Relaxed structures from a DFT study of Al on Mo's site in free-standing monolayer 2H-MoS2

They can include metastable forms and reference structures, such as a clean host or a free molecule. Learned potentials proposed many of the starting structures, and made any amorphous part.

A slab (AlMo35S72, charge -2, net moment 1 μB), relaxed in HSE06:
108
Lattice="18.902 0 0 -9.451 16.3696 0 0 0 19" pbc="T T F"
S -1.571 4.598 7.936
S 1.587 4.582 7.942
S 0.002 7.296 7.949
S 3.149 7.29 7.947
S -4.72 10.004 7.949
S -1.576 10.01 7.948
S 1.568 10.008 7.949
S 4.712 9.998 7.948
S -6.293 12.722 7.945
S -0.005 12.729 7.949
S 6.277 12.705 7.944
S 4.684 15.431 7.939
S -4.713 15.457 7.944
S -1.572 15.455 7.949
S 3.165 1.827 7.954
S 6.309 1.816 7.954
S 9.456 1.815 7.952
S 12.61 1.813 7.954
S 15.782 1.8 7.977
S 0.006 1.861 7.984
S 7.879 4.546 7.953
S 11.033 4.543 7.954
S 14.186 4.542 7.954
S 4.727 4.558 7.953
S -3.149 7.289 7.951
S 6.3 7.276 7.952
S 9.454 7.273 7.953
S 12.606 7.273 7.952
S 7.867 9.997 7.954
S 11.032 9.998 7.955
S -3.149 12.731 7.952
S 3.134 12.72 7.951
S 9.451 12.716 7.956
S 7.842 15.435 7.987
S -7.879 15.462 7.973
S 1.564 15.452 7.952
Mo 3.205 0.02 9.498
Mo 4.736 2.737 9.497
Mo 7.884 2.727 9.498
Mo 11.033 2.722 9.5
Mo 14.184 2.724 9.5
Mo -1.564 2.823 9.499
Mo 1.628 2.788 9.498
Mo -3.147 5.476 9.499
Mo 0.004 5.486 9.498
Mo 3.151 5.485 9.498
Mo 6.304 5.46 9.498
Mo 9.455 5.454 9.499
Mo 12.61 5.454 9.499
Mo -4.723 8.19 9.499
Mo -1.574 8.198 9.499
Mo 1.575 8.198 9.499
Mo 4.72 8.188 9.499
Mo 7.875 8.18 9.499
Mo 11.032 8.179 9.499
Mo -6.285 10.91 9.499
Mo -3.147 10.912 9.499
Mo -0.004 10.915 9.499
Mo 3.139 10.906 9.5
Mo 6.276 10.899 9.5
Mo 9.449 10.899 9.5
Mo -4.721 13.639 9.498
Mo -1.573 13.638 9.499
Mo 1.564 13.633 9.5
Mo 4.702 13.623 9.501
Mo 7.851 13.566 9.501
Mo 11.036 13.584 9.499
Mo 6.224 16.312 9.501
Al -9.424 16.353 9.499
Mo -3.139 16.358 9.498
Mo -0.003 16.365 9.499
Mo 3.135 16.357 9.501
S 3.165 1.827 11.041
S 6.308 1.816 11.042
S 9.455 1.816 11.046
S 12.609 1.813 11.046
S 15.783 1.802 11.024
S 0.007 1.861 11.013
S 7.879 4.546 11.044
S 11.032 4.543 11.044
S 14.186 4.543 11.045
S 4.727 4.557 11.043
S -3.149 7.289 11.047
S 0.002 7.296 11.048
S 3.149 7.29 11.05
S 6.299 7.276 11.045
S 9.454 7.273 11.044
S 12.606 7.273 11.046
S -4.72 10.004 11.049
S -1.576 10.01 11.049
S 1.568 10.008 11.05
S 7.868 9.996 11.045
S 11.032 9.998 11.043
S -3.149 12.731 11.045
S -0.006 12.729 11.05
S 3.133 12.719 11.05
S 9.452 12.715 11.044
S 7.843 15.435 11.014
S -7.878 15.463 11.024
S -1.574 15.455 11.049
S 1.563 15.453 11.048
S -1.57 4.598 11.061
S 1.587 4.581 11.054
S 4.712 9.997 11.051
S -6.292 12.723 11.052
S 6.277 12.704 11.057
S 4.683 15.431 11.064
S -4.713 15.458 11.051

A slab (AlMo35S72, charge +1, net moment 2 μB), relaxed in rev-vdW-DF2:
108
Lattice="19.0201 0 0 -9.5101 16.4719 0 0 0 19" pbc="T T F"
S 3.169 1.83 7.937
S 6.346 1.836 7.93
S 9.512 1.833 7.929
S 12.679 1.835 7.929
S 15.865 1.822 7.939
S -1.591 4.617 7.926
S 1.598 4.617 7.925
S 4.763 4.58 7.929
S 7.929 4.577 7.931
S 11.095 4.576 7.931
S 14.261 4.574 7.929
S -3.174 7.328 7.931
S 0 7.337 7.929
S 3.174 7.33 7.929
S 6.343 7.319 7.929
S 9.511 7.317 7.93
S 12.678 7.318 7.928
S -4.752 10.06 7.929
S -1.585 10.068 7.929
S 1.582 10.067 7.93
S 4.749 10.057 7.929
S 7.925 10.056 7.928
S 11.093 10.058 7.929
S -6.317 12.788 7.926
S -3.161 12.806 7.93
S -0.002 12.811 7.929
S 3.155 12.803 7.928
S 6.31 12.779 7.924
S 9.51 12.812 7.936
S -4.723 15.549 7.926
S 4.716 15.542 7.925
S -1.578 15.558 7.93
S 1.577 15.557 7.93
S 0.004 1.885 7.957
S -7.895 15.539 7.952
S 7.879 15.526 7.955
Mo 6.353 0.004 9.5
Mo 9.51 0.005 9.5
Mo 12.667 0.005 9.5
Mo 7.93 2.747 9.5
Mo 11.095 2.745 9.5
Mo 14.267 2.744 9.5
Mo -1.591 2.817 9.501
Mo 1.606 2.816 9.501
Mo 4.761 2.751 9.501
Mo 0.002 5.512 9.501
Mo 3.183 5.505 9.501
Mo 6.344 5.493 9.5
Mo 9.511 5.49 9.5
Mo 12.68 5.491 9.5
Mo 15.839 5.499 9.5
Mo -1.587 8.242 9.5
Mo 1.586 8.242 9.5
Mo 4.758 8.234 9.5
Mo 7.925 8.231 9.5
Mo 11.096 8.231 9.5
Mo 14.261 8.234 9.5
Mo -3.168 10.978 9.5
Mo -0.002 10.982 9.5
Mo 3.165 10.977 9.5
Mo 6.334 10.963 9.499
Mo 9.508 10.973 9.499
Mo 12.683 10.968 9.5
Mo -7.885 13.679 9.499
Mo -4.743 13.72 9.5
Mo -1.582 13.726 9.5
Mo 1.579 13.725 9.5
Mo 4.737 13.714 9.499
Mo 7.875 13.674 9.499
Mo 6.276 16.441 9.499
Al -9.503 16.468 9.503
Mo -6.279 16.461 9.5
S 0.004 1.887 11.046
S -7.894 15.539 11.049
S 7.88 15.525 11.044
S 3.17 1.83 11.064
S 6.346 1.836 11.071
S 9.512 1.833 11.072
S 12.679 1.835 11.071
S 15.865 1.821 11.061
S -1.592 4.617 11.075
S 1.598 4.617 11.076
S 4.763 4.58 11.072
S 7.929 4.577 11.07
S 11.095 4.576 11.069
S 14.26 4.574 11.071
S -3.175 7.328 11.07
S 0 7.338 11.072
S 3.175 7.33 11.072
S 6.343 7.319 11.071
S 9.511 7.317 11.069
S 12.678 7.318 11.071
S -4.753 10.06 11.07
S -1.585 10.068 11.071
S 1.583 10.068 11.071
S 4.749 10.058 11.071
S 7.925 10.057 11.07
S 11.093 10.058 11.07
S -6.318 12.788 11.073
S -3.161 12.806 11.07
S -0.002 12.811 11.071
S 3.156 12.803 11.071
S 6.311 12.78 11.075
S 9.51 12.812 11.063
S -4.723 15.549 11.074
S 4.717 15.542 11.074
S -1.578 15.558 11.07
S 1.577 15.557 11.07

A slab (AlMo80S162, charge +1, net moment 2 μB), relaxed in r2SCAN+rVV10:
243
Lattice="28.5506 0 0 -14.2753 24.7256 0 0 0 19" pbc="T T F"
S 6.356 1.839 7.944
S 9.524 1.835 7.944
S 12.693 1.834 7.945
S 15.861 1.833 7.945
S 19.03 1.833 7.943
S 22.206 1.836 7.942
S -1.588 4.632 7.938
S 1.606 4.631 7.936
S 4.772 4.592 7.944
S 7.94 4.584 7.945
S 11.108 4.581 7.945
S 14.277 4.58 7.944
S 17.447 4.58 7.944
S 20.618 4.58 7.945
S 23.788 4.576 7.942
S -3.178 7.34 7.945
S 3.185 7.35 7.943
S 6.354 7.334 7.944
S 9.523 7.329 7.944
S 12.693 7.326 7.944
S 15.862 7.326 7.944
S 19.032 7.326 7.944
S 22.203 7.328 7.943
S 0.004 7.354 7.944
S -4.762 10.079 7.944
S -1.588 10.084 7.944
S 1.589 10.087 7.944
S 4.764 10.084 7.944
S 7.935 10.076 7.945
S 11.106 10.072 7.945
S 14.277 10.07 7.944
S 17.447 10.071 7.944
S 20.618 10.073 7.945
S -6.346 12.821 7.944
S -3.174 12.824 7.945
S -0.001 12.826 7.945
S 3.172 12.826 7.945
S 6.345 12.821 7.944
S 9.517 12.816 7.945
S 12.69 12.814 7.944
S 15.862 12.815 7.945
S 19.033 12.817 7.945
S -7.93 15.563 7.944
S -4.759 15.567 7.945
S -1.588 15.57 7.945
S 1.584 15.569 7.945
S 4.754 15.566 7.945
S 7.924 15.558 7.944
S 11.099 15.556 7.945
S 14.275 15.557 7.945
S 17.448 15.56 7.944
S -9.512 18.304 7.944
S -6.342 18.312 7.944
S -3.172 18.315 7.945
S -0.002 18.316 7.945
S 3.167 18.313 7.945
S 6.335 18.305 7.945
S 9.502 18.292 7.943
S 12.684 18.297 7.943
S 15.861 18.302 7.943
S -11.083 21.041 7.939
S 7.909 21.045 7.943
S 11.068 21.019 7.935
S -7.92 21.057 7.946
S -4.754 21.062 7.944
S -1.586 21.063 7.945
S 1.582 21.062 7.945
S 4.748 21.058 7.944
S -9.488 23.804 7.939
S -6.332 23.811 7.944
S -3.167 23.811 7.944
S -0.001 23.811 7.944
S 3.166 23.81 7.944
S 6.329 23.808 7.945
S 9.47 23.785 7.936
S 3.18 1.837 7.952
S 25.405 1.817 7.959
S 0.006 1.89 7.97
S 14.275 21.053 7.95
S -12.678 23.803 7.96
S 12.641 23.776 7.968
Mo 6.36 0.003 9.5
Mo 9.525 0.003 9.501
Mo 12.692 0.002 9.501
Mo 15.859 0.002 9.501
Mo 19.025 0.003 9.5
Mo 22.192 0.003 9.5
Mo 14.277 2.75 9.501
Mo 17.448 2.749 9.5
Mo 20.618 2.746 9.5
Mo 23.797 2.744 9.5
Mo -1.578 2.838 9.501
Mo 1.615 2.829 9.5
Mo 4.77 2.759 9.501
Mo 7.94 2.752 9.501
Mo 11.108 2.75 9.501
Mo 0.007 5.525 9.501
Mo 3.19 5.523 9.501
Mo 6.354 5.504 9.501
Mo 9.524 5.498 9.501
Mo 12.693 5.496 9.501
Mo 15.863 5.495 9.501
Mo 19.032 5.495 9.5
Mo 22.207 5.497 9.5
Mo 25.368 5.506 9.5
Mo -4.765 8.248 9.5
Mo 7.938 8.246 9.501
Mo 11.107 8.242 9.501
Mo 14.277 8.241 9.501
Mo 17.448 8.241 9.501
Mo 20.618 8.241 9.5
Mo -1.588 8.257 9.501
Mo 1.593 8.259 9.501
Mo 4.769 8.256 9.501
Mo -6.347 10.99 9.501
Mo -3.175 10.993 9.501
Mo 0 10.997 9.501
Mo 3.176 10.997 9.501
Mo 6.349 10.992 9.501
Mo 9.52 10.987 9.501
Mo 12.692 10.985 9.501
Mo 15.862 10.985 9.501
Mo 19.033 10.986 9.501
Mo -7.932 13.733 9.501
Mo -4.76 13.737 9.501
Mo -1.588 13.739 9.501
Mo 1.585 13.739 9.501
Mo 4.758 13.737 9.502
Mo 7.93 13.731 9.501
Mo 11.103 13.728 9.501
Mo 14.275 13.729 9.501
Mo 17.448 13.731 9.501
Mo -6.345 16.481 9.501
Mo -3.174 16.484 9.501
Mo -0.002 16.485 9.502
Mo 3.169 16.483 9.501
Mo 6.34 16.476 9.501
Mo 9.509 16.468 9.501
Mo 12.686 16.47 9.5
Mo 15.862 16.473 9.5
Mo 19.035 16.475 9.501
Mo -7.927 19.224 9.501
Mo -4.758 19.23 9.501
Mo -1.587 19.232 9.501
Mo 1.583 19.231 9.501
Mo 4.752 19.227 9.501
Mo 7.919 19.216 9.5
Mo 11.088 19.202 9.5
Mo 14.271 19.215 9.499
Mo 17.452 19.216 9.5
Mo -12.654 21.93 9.499
Mo 12.633 21.913 9.499
Mo -9.508 21.973 9.5
Mo -6.337 21.978 9.501
Mo -3.17 21.98 9.501
Mo -0.001 21.98 9.501
Mo 3.167 21.978 9.501
Mo 6.331 21.972 9.5
Mo 9.494 21.957 9.499
Al -14.264 24.719 9.498
Mo -11.043 24.719 9.5
Mo 11.029 24.673 9.499
S 3.179 1.836 11.049
S 25.405 1.816 11.041
S 0.005 1.89 11.03
S 14.274 21.054 11.048
S -12.679 23.804 11.037
S 12.642 23.776 11.028
S 6.355 1.839 11.057
S 9.524 1.835 11.058
S 12.693 1.834 11.057
S 15.862 1.834 11.057
S 19.031 1.833 11.057
S 22.206 1.836 11.058
S -1.588 4.632 11.063
S 1.605 4.631 11.065
S 4.771 4.592 11.058
S 7.94 4.584 11.057
S 11.108 4.581 11.057
S 14.278 4.58 11.058
S 17.447 4.58 11.057
S 20.618 4.58 11.055
S 23.788 4.576 11.058
S -3.179 7.34 11.055
S 3.184 7.349 11.059
S 6.354 7.334 11.058
S 9.523 7.328 11.058
S 12.693 7.326 11.058
S 15.863 7.325 11.057
S 19.033 7.326 11.057
S 22.203 7.328 11.057
S 0.004 7.353 11.058
S -4.762 10.078 11.057
S -1.588 10.084 11.058
S 1.589 10.087 11.058
S 4.764 10.083 11.059
S 7.935 10.075 11.058
S 11.106 10.071 11.058
S 14.277 10.07 11.058
S 17.448 10.071 11.058
S 20.618 10.072 11.057
S -6.346 12.82 11.058
S -3.174 12.824 11.057
S -0.001 12.826 11.058
S 3.172 12.825 11.058
S 6.345 12.821 11.059
S 9.518 12.816 11.058
S 12.69 12.814 11.058
S 15.862 12.815 11.057
S 19.033 12.817 11.057
S -7.93 15.563 11.057
S -4.759 15.567 11.057
S -1.588 15.57 11.058
S 1.584 15.569 11.058
S 4.754 15.566 11.058
S 7.925 15.558 11.059
S 11.099 15.557 11.057
S 14.275 15.558 11.057
S 17.448 15.56 11.057
S -9.512 18.305 11.057
S -6.342 18.312 11.057
S -3.173 18.315 11.057
S -0.002 18.316 11.058
S 3.167 18.314 11.058
S 6.336 18.306 11.058
S 9.503 18.293 11.058
S 12.684 18.298 11.057
S 15.86 18.303 11.056
S -11.084 21.042 11.06
S 7.909 21.046 11.057
S 11.068 21.02 11.064
S -7.921 21.057 11.055
S -4.754 21.062 11.057
S -1.586 21.064 11.057
S 1.583 21.063 11.057
S 4.749 21.059 11.058
S -9.489 23.803 11.061
S -6.333 23.811 11.057
S -3.168 23.812 11.057
S 0 23.811 11.058
S 3.166 23.811 11.057
S 6.33 23.808 11.055
S 9.471 23.785 11.062

A slab (AlMo35S72, net moment 3 μB), relaxed in rev-vdW-DF2:
108
Lattice="19.0201 0 0 -9.5101 16.4719 0 0 0 19" pbc="T T F"
S 3.167 1.829 7.941
S 6.344 1.832 7.932
S 9.51 1.831 7.931
S 12.676 1.831 7.931
S 15.853 1.828 7.941
S -1.591 4.61 7.922
S 1.591 4.61 7.922
S 4.758 4.579 7.932
S 7.926 4.576 7.933
S 11.094 4.576 7.933
S 14.262 4.579 7.931
S -3.172 7.329 7.93
S 0 7.333 7.931
S 3.172 7.329 7.93
S 6.341 7.321 7.931
S 9.51 7.32 7.933
S 12.679 7.321 7.931
S -4.749 10.061 7.93
S -1.583 10.067 7.93
S 1.583 10.067 7.93
S 4.749 10.061 7.93
S 7.924 10.062 7.932
S 11.096 10.062 7.932
S -6.313 12.789 7.922
S -3.159 12.805 7.931
S 0 12.809 7.93
S 3.159 12.805 7.931
S 6.314 12.789 7.922
S 9.51 12.815 7.941
S -4.723 15.545 7.922
S 4.723 15.545 7.922
S -1.577 15.554 7.93
S 1.577 15.554 7.93
S 0 1.862 7.955
S -7.897 15.541 7.955
S 7.898 15.541 7.956
Al -0.001 0 9.5
Mo 9.51 0 9.5
Mo 4.761 2.749 9.5
Mo 7.928 2.745 9.5
Mo 11.093 2.745 9.5
Mo 14.259 2.749 9.5
Mo -1.604 2.812 9.5
Mo 1.604 2.812 9.5
Mo -3.174 5.504 9.5
Mo 0 5.507 9.5
Mo 3.174 5.504 9.5
Mo 6.341 5.493 9.5
Mo 9.51 5.491 9.5
Mo 12.679 5.493 9.5
Mo -4.755 8.236 9.5
Mo -1.586 8.242 9.5
Mo 1.586 8.242 9.5
Mo 4.755 8.236 9.5
Mo 7.924 8.234 9.5
Mo 11.097 8.234 9.5
Mo -6.331 10.971 9.5
Mo -3.165 10.977 9.5
Mo 0 10.981 9.5
Mo 3.165 10.977 9.5
Mo 6.331 10.971 9.5
Mo 9.51 10.975 9.5
Mo -7.877 13.677 9.5
Mo -4.741 13.718 9.5
Mo -1.579 13.724 9.5
Mo 1.579 13.724 9.5
Mo 4.741 13.718 9.5
Mo 7.877 13.677 9.5
Mo -6.273 16.455 9.5
Mo -3.157 16.469 9.5
Mo 3.157 16.469 9.5
Mo 6.273 16.455 9.5
S 0 1.862 11.044
S -7.898 15.541 11.044
S 7.897 15.541 11.044
S 3.167 1.829 11.059
S 6.344 1.831 11.069
S 9.51 1.831 11.069
S 12.676 1.831 11.068
S 15.853 1.828 11.059
S -1.591 4.61 11.078
S 1.591 4.61 11.078
S 4.758 4.579 11.069
S 7.926 4.576 11.068
S 11.094 4.576 11.068
S 14.262 4.579 11.068
S -3.172 7.329 11.07
S 0 7.333 11.069
S 3.172 7.329 11.07
S 6.341 7.321 11.069
S 9.51 7.32 11.068
S 12.68 7.321 11.069
S -4.749 10.061 11.07
S -1.583 10.067 11.071
S 1.583 10.067 11.07
S 4.749 10.061 11.07
S 7.924 10.062 11.069
S 11.096 10.062 11.069
S -6.314 12.789 11.078
S -3.159 12.805 11.069
S 0 12.809 11.07
S 3.159 12.805 11.069
S 6.314 12.789 11.078
S 9.51 12.815 11.059
S -4.723 15.545 11.078
S 4.722 15.545 11.078
S -1.577 15.554 11.07
S 1.577 15.554 11.07

A slab (AlMo80S162, net moment 3 μB), relaxed in r2SCAN+rVV10:
243
Lattice="28.5506 0 0 -14.2753 24.7256 0 0 0 19" pbc="T T F"
S 6.352 1.833 7.944
S 9.522 1.832 7.944
S 12.691 1.832 7.944
S 15.86 1.832 7.944
S 19.028 1.833 7.944
S 22.199 1.833 7.944
S -1.593 4.621 7.935
S 1.593 4.621 7.935
S 4.763 4.584 7.944
S 7.934 4.581 7.945
S 11.105 4.58 7.944
S 14.275 4.58 7.944
S 17.446 4.58 7.944
S 20.617 4.581 7.945
S 23.788 4.584 7.944
S -3.178 7.343 7.944
S 0 7.348 7.945
S 3.178 7.343 7.944
S 6.348 7.33 7.944
S 9.519 7.327 7.944
S 12.69 7.326 7.944
S 15.861 7.326 7.944
S 19.032 7.327 7.944
S 22.203 7.33 7.944
S -4.761 10.08 7.944
S -1.587 10.084 7.943
S 1.588 10.084 7.944
S 4.761 10.08 7.944
S 7.932 10.075 7.944
S 11.104 10.073 7.944
S 14.275 10.073 7.944
S 17.447 10.073 7.944
S 20.618 10.075 7.944
S -6.344 12.821 7.944
S -3.172 12.824 7.944
S 0 12.825 7.944
S 3.172 12.824 7.944
S 6.344 12.821 7.944
S 9.517 12.819 7.944
S 12.689 12.818 7.944
S 15.861 12.818 7.944
S 19.034 12.819 7.944
S -7.926 15.563 7.944
S -4.755 15.566 7.944
S -1.585 15.569 7.944
S 1.585 15.569 7.944
S 4.755 15.566 7.944
S 7.926 15.563 7.944
S 11.101 15.563 7.944
S 14.275 15.564 7.945
S 17.45 15.563 7.944
S -9.505 18.302 7.944
S -6.336 18.309 7.944
S -3.168 18.313 7.944
S 0 18.314 7.944
S 3.168 18.313 7.944
S 6.336 18.309 7.943
S 9.505 18.302 7.944
S 12.687 18.308 7.944
S 15.864 18.308 7.944
S -11.07 21.036 7.935
S 11.07 21.036 7.934
S -7.912 21.052 7.945
S -4.749 21.059 7.944
S -1.583 21.061 7.944
S 1.583 21.061 7.944
S 4.749 21.058 7.943
S 7.912 21.052 7.944
S -9.477 23.795 7.935
S -6.327 23.806 7.943
S -3.165 23.808 7.944
S 0 23.809 7.944
S 3.165 23.808 7.944
S 6.327 23.806 7.943
S 9.477 23.795 7.934
S 3.169 1.83 7.957
S 25.382 1.83 7.957
S 0 1.864 7.967
S 14.275 21.066 7.957
S -12.661 23.794 7.967
S 12.662 23.794 7.967
Al -0.001 0 9.5
Mo 9.528 0 9.5
Mo 12.692 0 9.5
Mo 15.858 0 9.5
Mo 19.023 0 9.5
Mo 7.937 2.748 9.5
Mo 11.106 2.749 9.5
Mo 14.275 2.748 9.5
Mo 17.445 2.749 9.5
Mo 20.614 2.748 9.5
Mo -1.602 2.822 9.5
Mo 1.602 2.822 9.5
Mo 4.767 2.752 9.5
Mo 23.784 2.752 9.5
Mo -3.179 5.514 9.5
Mo 0 5.519 9.5
Mo 3.179 5.514 9.5
Mo 6.348 5.499 9.5
Mo 9.52 5.496 9.5
Mo 12.69 5.496 9.5
Mo 15.861 5.496 9.5
Mo 19.031 5.496 9.5
Mo 22.203 5.499 9.5
Mo 7.933 8.244 9.5
Mo 11.104 8.242 9.5
Mo 14.275 8.242 9.5
Mo 17.446 8.242 9.5
Mo 20.617 8.244 9.5
Mo -4.764 8.251 9.5
Mo -1.589 8.257 9.5
Mo 1.589 8.257 9.5
Mo 4.764 8.251 9.5
Mo -6.346 10.992 9.5
Mo -3.174 10.996 9.5
Mo 0 10.997 9.5
Mo 3.174 10.996 9.5
Mo 6.346 10.992 9.5
Mo 9.518 10.989 9.5
Mo 12.69 10.988 9.5
Mo 15.861 10.988 9.5
Mo 19.033 10.989 9.5
Mo -7.929 13.734 9.5
Mo -4.758 13.737 9.5
Mo -1.586 13.739 9.5
Mo 1.586 13.739 9.5
Mo 4.758 13.737 9.5
Mo 7.929 13.734 9.5
Mo 11.103 13.733 9.5
Mo 14.275 13.733 9.5
Mo 17.448 13.733 9.5
Mo -9.511 16.474 9.5
Mo -6.34 16.479 9.5
Mo -3.17 16.483 9.5
Mo 0 16.484 9.5
Mo 3.17 16.483 9.5
Mo 6.34 16.479 9.5
Mo 9.511 16.474 9.5
Mo 12.687 16.479 9.5
Mo 15.864 16.479 9.5
Mo -11.089 19.215 9.5
Mo -7.919 19.221 9.5
Mo -4.752 19.227 9.5
Mo -1.584 19.23 9.5
Mo 1.584 19.23 9.5
Mo 4.752 19.227 9.5
Mo 7.919 19.221 9.5
Mo 11.089 19.215 9.5
Mo 14.275 19.222 9.5
Mo -12.632 21.927 9.5
Mo 12.632 21.927 9.5
Mo -9.496 21.966 9.5
Mo -6.33 21.973 9.5
Mo -3.166 21.976 9.5
Mo 0 21.977 9.5
Mo 3.166 21.976 9.5
Mo 6.33 21.973 9.5
Mo 9.496 21.966 9.5
Mo -11.03 24.702 9.5
Mo -7.91 24.721 9.5
Mo 7.91 24.722 9.5
Mo 11.03 24.702 9.5
S 3.169 1.83 11.043
S 25.382 1.83 11.043
S 0 1.863 11.033
S 14.275 21.066 11.043
S -12.662 23.794 11.033
S 12.661 23.794 11.033
S 6.352 1.833 11.056
S 9.522 1.832 11.056
S 12.691 1.832 11.056
S 15.86 1.832 11.056
S 19.029 1.832 11.056
S 22.199 1.833 11.056
S -1.593 4.62 11.066
S 1.593 4.62 11.066
S 4.763 4.584 11.056
S 7.934 4.581 11.055
S 11.105 4.58 11.056
S 14.275 4.58 11.056
S 17.446 4.58 11.056
S 20.617 4.581 11.055
S 23.788 4.584 11.056
S -3.178 7.343 11.057
S 0 7.348 11.056
S 3.178 7.343 11.057
S 6.348 7.33 11.056
S 9.519 7.327 11.056
S 12.69 7.326 11.056
S 15.861 7.326 11.056
S 19.032 7.327 11.056
S 22.203 7.33 11.057
S -4.761 10.08 11.057
S -1.587 10.084 11.058
S 1.588 10.084 11.057
S 4.761 10.08 11.057
S 7.932 10.075 11.056
S 11.104 10.073 11.056
S 14.275 10.073 11.056
S 17.447 10.073 11.056
S 20.618 10.075 11.056
S -6.344 12.821 11.057
S -3.172 12.824 11.057
S 0 12.825 11.057
S 3.172 12.824 11.057
S 6.344 12.821 11.057
S 9.517 12.819 11.056
S 12.689 12.818 11.056
S 15.861 12.818 11.056
S 19.034 12.819 11.056
S -7.926 15.563 11.057
S -4.755 15.566 11.057
S -1.585 15.569 11.057
S 1.585 15.569 11.057
S 4.755 15.566 11.057
S 7.926 15.563 11.057
S 11.101 15.563 11.057
S 14.275 15.564 11.055
S 17.45 15.563 11.056
S -9.505 18.302 11.057
S -6.336 18.309 11.057
S -3.168 18.313 11.057
S 0 18.314 11.057
S 3.168 18.313 11.057
S 6.336 18.309 11.058
S 9.505 18.302 11.057
S 12.687 18.308 11.056
S 15.864 18.308 11.056
S -11.07 21.036 11.066
S 11.07 21.036 11.065
S -7.912 21.052 11.056
S -4.749 21.059 11.057
S -1.583 21.061 11.057
S 1.583 21.061 11.057
S 4.749 21.058 11.058
S 7.912 21.052 11.056
S -9.478 23.795 11.066
S -6.327 23.806 11.057
S -3.165 23.808 11.057
S 0 23.809 11.057
S 3.165 23.808 11.057
S 6.327 23.806 11.056
S 9.477 23.795 11.065

A slab (AlMo35S72, charge -1, net moment 2 μB), relaxed in rev-vdW-DF2:
108
Lattice="19.0201 0 0 -9.5101 16.4719 0 0 0 19" pbc="T T F"
S 3.185 1.84 7.923
S 6.35 1.83 7.929
S 9.514 1.83 7.929
S 12.682 1.829 7.933
S 15.862 1.819 7.947
S -1.586 4.61 7.919
S 1.594 4.594 7.925
S 4.76 4.584 7.929
S 7.929 4.578 7.929
S 11.098 4.576 7.931
S 14.268 4.577 7.93
S -3.169 7.329 7.928
S 0.002 7.332 7.927
S 3.17 7.328 7.925
S 6.341 7.324 7.929
S 9.512 7.324 7.931
S 12.682 7.322 7.93
S -4.747 10.063 7.928
S -1.582 10.068 7.926
S 1.581 10.067 7.927
S 4.746 10.06 7.928
S 7.925 10.069 7.932
S 11.097 10.068 7.93
S -6.309 12.793 7.918
S -3.159 12.807 7.927
S -0.002 12.808 7.927
S 3.154 12.802 7.93
S 6.304 12.786 7.919
S 9.507 12.829 7.947
S 4.716 15.539 7.92
S -4.734 15.555 7.924
S -1.579 15.553 7.926
S 1.575 15.552 7.928
S -0.004 1.852 7.956
S -7.907 15.541 7.956
S 7.884 15.533 7.962
Al 0.005 0.003 9.496
Mo 3.222 0.023 9.495
Mo 7.932 2.746 9.496
Mo 11.097 2.744 9.498
Mo 14.267 2.749 9.499
Mo -1.583 2.813 9.498
Mo 1.63 2.779 9.496
Mo 4.767 2.752 9.495
Mo -3.17 5.505 9.497
Mo 0.001 5.509 9.496
Mo 3.172 5.507 9.495
Mo 6.344 5.496 9.496
Mo 9.513 5.493 9.497
Mo 12.684 5.493 9.498
Mo -4.752 8.238 9.497
Mo -1.583 8.243 9.497
Mo 1.586 8.242 9.497
Mo 4.752 8.236 9.497
Mo 7.925 8.239 9.497
Mo 11.099 8.238 9.497
Mo -6.327 10.975 9.497
Mo -3.163 10.979 9.497
Mo -0.001 10.981 9.497
Mo 3.161 10.975 9.498
Mo 6.324 10.971 9.499
Mo 9.514 10.982 9.499
Mo -7.862 13.694 9.498
Mo -4.739 13.719 9.496
Mo -1.579 13.724 9.497
Mo 1.575 13.722 9.498
Mo 4.733 13.714 9.5
Mo 7.86 13.668 9.501
Mo 6.257 16.447 9.502
Mo -3.155 16.466 9.496
Mo -0.002 16.469 9.497
Mo 3.153 16.463 9.499
S -0.003 1.853 11.037
S -7.907 15.543 11.036
S 7.885 15.533 11.039
S 3.186 1.84 11.067
S 6.349 1.831 11.062
S 9.512 1.83 11.064
S 12.681 1.83 11.065
S 15.863 1.822 11.053
S -1.585 4.612 11.076
S 1.594 4.594 11.067
S 4.76 4.583 11.062
S 7.928 4.577 11.063
S 11.098 4.576 11.063
S 14.268 4.578 11.066
S -3.168 7.33 11.066
S 0.002 7.332 11.066
S 3.169 7.327 11.067
S 6.341 7.323 11.064
S 9.512 7.323 11.063
S 12.683 7.323 11.065
S -4.747 10.063 11.066
S -1.583 10.067 11.067
S 1.58 10.065 11.068
S 4.745 10.058 11.068
S 7.925 10.068 11.065
S 11.099 10.068 11.066
S -6.308 12.793 11.076
S -3.159 12.808 11.066
S -0.003 12.808 11.068
S 3.152 12.801 11.068
S 6.303 12.785 11.082
S 9.509 12.828 11.052
S 4.714 15.539 11.082
S -4.735 15.556 11.066
S -1.58 15.553 11.067
S 1.573 15.552 11.068
